Relaxed structures: I-42d ZnCN2(110) on P-3m1 CaZn2As2(10-11)

3 cells of ZnCN2(110) on 3 of CaZn2As2(10-11), with [1-1-3] along [1-10-1]; the film is strained by +0.9% and −4.2% in the plane and +3.3% along its normal. The learned potential PET-MAD placed the film on the substrate, for up to three pairs of terminations. DFT then relaxed up to 6 Å on each side of the interface, with the rest of the substrate held and the rest of the film rigid, and the same atoms of each slab alone.

The interface (42 As, 36 C, 21 Ca, 72 N and 78 Zn atoms), relaxed in r2SCAN+rVV10:
249
Lattice="-6.2004 -7.8292 0 6.2004 -7.8292 0 0 0 53.76" pbc="T T F"
Zn -0.004 -13.222 7.197
Zn -2.071 -5.393 7.197
Zn 2.063 -5.393 7.197
As -2.072 -11.954 7.316
As 2.062 -11.954 7.316
As -0.005 -4.125 7.316
Ca -4.143 -9.839 7.639
Ca -0.009 -9.839 7.639
Ca 4.125 -9.839 7.639
As -0.009 -15.559 7.762
As -2.076 -7.73 7.762
As 2.058 -7.73 7.762
Zn -4.141 -6.597 8.666
Zn -0.007 -6.597 8.666
Zn 4.127 -6.597 8.666
Zn -2.067 -11.597 9.818
Zn 2.067 -11.597 9.818
Zn 0 -3.768 9.818
As -4.136 -10.344 10.547
As -0.003 -10.344 10.547
As 4.131 -10.344 10.547
Ca -2.071 -8.187 10.787
Ca 2.063 -8.187 10.787
Ca -0.004 -0.358 10.787
As -4.136 -6.041 11.07
As -0.003 -6.041 11.07
As 4.131 -6.041 11.07
Zn 0 -12.633 11.734
Zn -2.067 -4.803 11.734
Zn 2.067 -4.803 11.734
Zn -4.134 -9.928 13.026
Zn 0 -9.928 13.026
Zn 4.134 -9.928 13.026
As -2.067 -8.695 13.735
As 2.067 -8.695 13.735
As 0 -0.866 13.735
Ca -4.134 -6.547 13.972
Ca 0 -6.547 13.972
Ca 4.134 -6.547 13.972
As 0 -12.228 14.209
As -2.067 -4.399 14.209
As 2.067 -4.399 14.209
Zn -2.067 -10.996 14.917
Zn 2.067 -10.996 14.917
Zn 0 -3.167 14.917
Zn -2.067 -8.291 16.21
Zn 2.067 -8.291 16.21
Zn 0 -0.462 16.21
As -4.134 -7.059 16.918
As 0 -7.059 16.918
As 4.134 -7.059 16.918
Ca 0 -12.74 17.155
Ca -2.067 -4.91 17.155
Ca 2.067 -4.91 17.155
As -2.067 -10.591 17.393
As 2.067 -10.591 17.393
As 0 -2.762 17.393
Zn -4.134 -9.359 18.101
Zn 0 -9.359 18.101
Zn 4.134 -9.359 18.101
Zn -4.134 -6.654 19.394
Zn 0 -6.654 19.394
Zn 4.134 -6.654 19.394
As 0 -13.251 20.102
As -2.067 -5.422 20.102
As 2.067 -5.422 20.102
Ca -2.067 -11.103 20.339
Ca 2.067 -11.103 20.339
Ca 0 -3.274 20.339
As -4.134 -8.955 20.576
As 0 -8.955 20.576
As 4.134 -8.955 20.576
Zn 0 -15.551 21.285
Zn -2.067 -7.722 21.285
Zn 2.067 -7.722 21.285
Zn 0 -12.847 22.577
Zn -2.067 -5.017 22.577
Zn 2.067 -5.017 22.577
As -2.093 -11.553 23.248
As 2.074 -11.623 23.239
As 0.019 -3.794 23.292
Ca -0.003 -9.466 23.512
Ca 4.153 -9.474 23.53
Ca -4.149 -9.418 23.54
As 2.069 -7.342 23.713
As 0.007 -15.122 23.784
As -2.068 -7.304 23.823
Zn 4.106 -6.058 24.347
Zn 0.038 -6.104 24.498
Zn -4.129 -6.043 24.461
Zn -2.055 -11.071 25.702
Zn 2.114 -11.142 25.659
Zn -0.037 -3.289 25.724
As 4.132 -9.968 26.508
As 0.08 -9.947 26.466
Ca 2.135 -7.859 26.615
As -4.221 -9.868 26.658
Ca 6.082 -7.759 26.829
As 4.08 -5.631 26.752
Ca -1.996 -7.933 26.876
As 0.072 -5.778 26.965
As -4.112 -5.668 27.058
Zn -0.058 -12.228 27.203
Zn 2.069 -4.433 27.263
Zn -1.985 -4.45 27.377
N -1.725 -9.473 29.113
Zn -4.585 -9.835 29.201
N 5.535 -7.158 29.222
N -1.573 -4.357 29.417
C -0.562 -13.813 29.462
Zn 1.735 -12.496 29.45
N -0.33 -12.594 29.554
C -1.134 -8.563 29.635
C -0.922 -3.348 29.617
N 2.577 -3.75 29.66
N -0.313 -2.297 29.743
N 2.67 -8.688 29.797
Zn -1.653 -11.231 30.006
N -0.557 -7.572 30.105
Zn 1.324 -7.32 30.08
C 2.272 -9.789 30.208
Zn 4.716 -8.611 30.172
C 2.142 -4.687 30.311
N -3.605 -6.193 30.359
C -3.986 -7.345 30.503
Zn -1.616 -5.971 30.462
N 1.922 -10.872 30.638
N -4.305 -8.508 30.712
N 1.732 -5.65 30.938
N -1.488 -11.083 32.04
N 4.702 -8.445 32.162
N -1.267 -5.764 32.41
C -1.816 -10 32.51
C 4.374 -7.351 32.593
Zn 2.01 -11.242 32.652
Zn -4.178 -8.651 32.735
C -1.753 -4.702 32.747
Zn 2.032 -5.976 32.895
N -2.188 -8.928 32.962
N 4.002 -6.263 32.999
N -2.251 -3.619 33.006
N 0.899 -12.798 33.089
N 0.959 -7.607 33.112
N 0.874 -2.346 33.166
Zn -1.07 -12.529 33.327
Zn -1.037 -7.414 33.384
Zn -1.096 -2.095 33.36
C 1.317 -13.866 33.517
C 1.344 -8.688 33.541
C 1.32 -3.392 33.602
N 1.669 -9.781 33.974
N -4.507 -7.114 33.962
N 1.746 -4.445 34.052
N -1.28 -12.341 35.335
N -1.28 -7.121 35.335
N -1.28 -1.902 35.335
C -0.82 -11.317 35.818
C 5.38 -8.707 35.818
C -0.82 -6.098 35.818
Zn 1.607 -10.019 35.997
Zn -4.593 -7.409 35.997
Zn 1.607 -4.799 35.997
N 2.755 -11.608 36.207
N -3.446 -8.999 36.207
N 2.755 -6.389 36.207
N -0.342 -10.299 36.289
N 5.858 -7.689 36.289
N -0.342 -5.08 36.289
Zn -1.496 -8.714 36.5
Zn 4.705 -6.104 36.5
Zn -1.496 -3.494 36.5
C 2.281 -12.626 36.679
C -3.92 -10.016 36.679
C 2.281 -7.406 36.679
N 1.823 -8.429 37.167
N -4.378 -5.819 37.167
N 1.823 -3.209 37.167
N -1.479 -13.719 38.5
N -1.479 -8.5 38.5
N -1.479 -3.28 38.5
C -1.723 -12.609 38.942
C 4.477 -9.999 38.942
C -1.723 -7.39 38.942
Zn 2.174 -8.634 39.151
Zn -4.027 -6.025 39.151
Zn 2.174 -3.415 39.151
N -2.035 -11.508 39.36
N 4.165 -8.898 39.36
N -2.035 -6.288 39.36
N 1.061 -10.198 39.496
N -5.139 -7.588 39.496
N 1.061 -4.978 39.496
Zn -0.928 -9.941 39.702
Zn 5.272 -7.331 39.702
Zn -0.928 -4.721 39.702
C 1.379 -11.297 39.908
C -4.821 -8.688 39.908
C 1.379 -6.078 39.908
N 1.632 -12.406 40.35
N -4.568 -9.796 40.35
N 1.632 -7.186 40.35
N -1.205 -9.721 41.667
N 4.995 -7.112 41.667
N -1.205 -4.502 41.667
C -0.854 -13.883 42.158
C -0.854 -8.664 42.158
C -0.853 -3.445 42.158
Zn 1.517 -12.606 42.346
Zn 1.517 -7.387 42.346
Zn 1.517 -2.167 42.346
N -0.463 -12.831 42.634
N -0.463 -7.612 42.634
N -0.463 -2.392 42.634
N 2.63 -8.966 42.652
N -3.57 -6.356 42.652
N 2.63 -3.747 42.652
Zn -1.626 -11.249 42.807
Zn 4.574 -8.64 42.807
Zn -1.626 -6.03 42.807
C 2.269 -10.046 43.094
C -3.931 -7.436 43.094
C 2.269 -4.826 43.094
N 1.958 -11.126 43.561
N -4.242 -8.517 43.561
N 1.958 -5.907 43.561
N -1.333 -10.963 44.766
N 4.867 -8.354 44.766
N -1.333 -5.744 44.766
C -1.641 -9.905 45.28
C 4.56 -7.296 45.28
C -1.641 -4.686 45.28
Zn 2.19 -11.191 45.62
Zn -4.01 -8.582 45.62
Zn 2.19 -5.972 45.62
Zn -0.8 -12.567 45.664
N -1.999 -8.836 45.742
Zn -0.8 -7.347 45.664
N 4.201 -6.227 45.742
N -1.999 -3.617 45.742
Zn -0.8 -2.128 45.664
N 1.014 -12.632 46.147
N 1.014 -7.412 46.147
N 1.014 -2.193 46.147
C 1.508 -8.539 46.373
C -4.692 -5.929 46.373
C 1.508 -3.319 46.373
N 2.012 -9.588 46.608
N -4.188 -6.979 46.608
N 2.012 -4.369 46.608

The strained slab of I-42d ZnCN2(110) alone (36 C, 72 N and 36 Zn atoms), relaxed in r2SCAN+rVV10:
144
Lattice="-6.2004 -7.8292 0 6.2004 -7.8292 0 0 0 30.72" pbc="T T F"
N -1.486 -9.624 6.548
N 4.716 -7.014 6.548
N -1.485 -4.405 6.548
C -0.984 -13.795 6.806
C -0.985 -8.576 6.806
C -0.984 -3.356 6.806
N -0.481 -12.669 7.038
N -0.481 -7.45 7.038
N -0.481 -2.231 7.038
Zn 1.333 -12.599 7.518
N 2.539 -8.867 7.489
Zn 1.333 -7.38 7.518
N -3.662 -6.257 7.489
N 2.538 -3.648 7.489
Zn 1.333 -2.161 7.518
Zn -1.65 -11.22 7.559
Zn 4.551 -8.61 7.559
Zn -1.65 -6 7.559
C 2.18 -9.941 7.944
C -4.02 -7.331 7.944
C 2.18 -4.722 7.944
N 1.874 -11.011 8.443
N -4.326 -8.401 8.443
N 1.874 -5.792 8.443
N -1.397 -11.139 9.618
N 4.803 -8.53 9.619
N -1.397 -5.92 9.619
C -1.712 -10.062 10.097
C 4.489 -7.452 10.097
C -1.712 -4.843 10.097
Zn 2.173 -11.28 10.403
Zn -4.028 -8.67 10.403
Zn 2.172 -6.06 10.403
N -2.076 -8.988 10.558
N 4.125 -6.378 10.558
N -2.075 -3.768 10.558
N 0.989 -12.833 10.661
N 0.989 -7.614 10.661
N 0.989 -2.395 10.661
Zn -0.999 -12.608 10.856
Zn -0.999 -7.388 10.856
Zn -0.999 -2.169 10.856
C 1.413 -8.675 11.097
C -4.787 -6.065 11.097
C 1.413 -3.455 11.097
N 1.81 -9.736 11.549
N -4.39 -7.126 11.549
N 1.81 -4.517 11.549
N -1.223 -12.359 12.854
N -1.223 -7.14 12.854
N -1.223 -1.92 12.854
C -0.763 -11.336 13.337
C 5.437 -8.726 13.337
C -0.763 -6.116 13.337
Zn 1.664 -10.037 13.516
Zn -4.537 -7.428 13.516
Zn 1.664 -4.818 13.516
N 2.811 -11.627 13.726
N -3.389 -9.017 13.726
N 2.812 -6.407 13.726
N -0.285 -10.318 13.808
N 5.915 -7.708 13.808
N -0.285 -5.098 13.808
Zn -1.439 -8.732 14.02
Zn 4.761 -6.122 14.02
Zn -1.439 -3.513 14.02
C 2.337 -12.644 14.198
C -3.863 -10.035 14.198
C 2.337 -7.425 14.198
N 1.879 -8.447 14.686
N -4.321 -5.838 14.686
N 1.879 -3.228 14.686
N -1.422 -13.738 16.019
N -1.422 -8.518 16.019
N -1.422 -3.299 16.019
C -1.667 -12.628 16.461
C -1.667 -7.408 16.461
C -1.667 -2.189 16.461
Zn 2.231 -8.653 16.67
Zn -3.97 -6.043 16.67
Zn 2.231 -3.433 16.67
N -1.978 -11.526 16.879
N 4.222 -8.916 16.879
N -1.978 -6.306 16.879
N 1.118 -10.216 17.015
N -5.083 -7.606 17.015
N 1.118 -4.997 17.015
Zn -0.871 -9.959 17.221
Zn 5.329 -7.349 17.221
Zn -0.871 -4.74 17.221
C 1.436 -11.316 17.427
C -4.764 -8.706 17.427
C 1.436 -6.096 17.427
N 1.689 -12.424 17.869
N -4.511 -9.814 17.869
N 1.689 -7.205 17.869
N -1.149 -9.74 19.186
N 5.052 -7.13 19.186
N -1.148 -4.52 19.186
C -0.797 -13.902 19.677
C -0.797 -8.682 19.677
C -0.797 -3.463 19.677
Zn 1.573 -12.625 19.866
Zn 1.573 -7.405 19.866
Zn 1.573 -2.186 19.866
N -0.406 -12.849 20.153
N 2.687 -8.985 20.171
N -0.406 -7.63 20.153
N -3.514 -6.375 20.171
N 2.687 -3.765 20.171
N -0.406 -2.411 20.153
Zn -1.569 -11.268 20.326
Zn 4.631 -8.658 20.326
Zn -1.569 -6.048 20.326
C 2.326 -10.064 20.613
C -3.874 -7.454 20.613
C 2.326 -4.845 20.613
N 2.015 -11.145 21.08
N -4.186 -8.535 21.08
N 2.015 -5.926 21.08
N -1.276 -10.982 22.285
N 4.924 -8.372 22.285
N -1.276 -5.762 22.285
C -1.584 -9.924 22.799
C 4.616 -7.314 22.799
C -1.584 -4.705 22.799
Zn 2.247 -11.21 23.14
Zn -3.954 -8.6 23.14
Zn 2.247 -5.99 23.14
Zn -0.743 -12.585 23.183
Zn -0.743 -7.366 23.183
Zn -0.743 -2.146 23.183
N -1.942 -8.855 23.261
N 4.258 -6.245 23.261
N -1.942 -3.635 23.261
N 1.071 -12.65 23.666
N 1.071 -7.431 23.666
N 1.071 -2.211 23.666
C 1.565 -8.557 23.893
C -4.635 -5.948 23.893
C 1.565 -3.338 23.893
N 2.069 -9.607 24.128
N -4.131 -6.997 24.128
N 2.069 -4.387 24.128
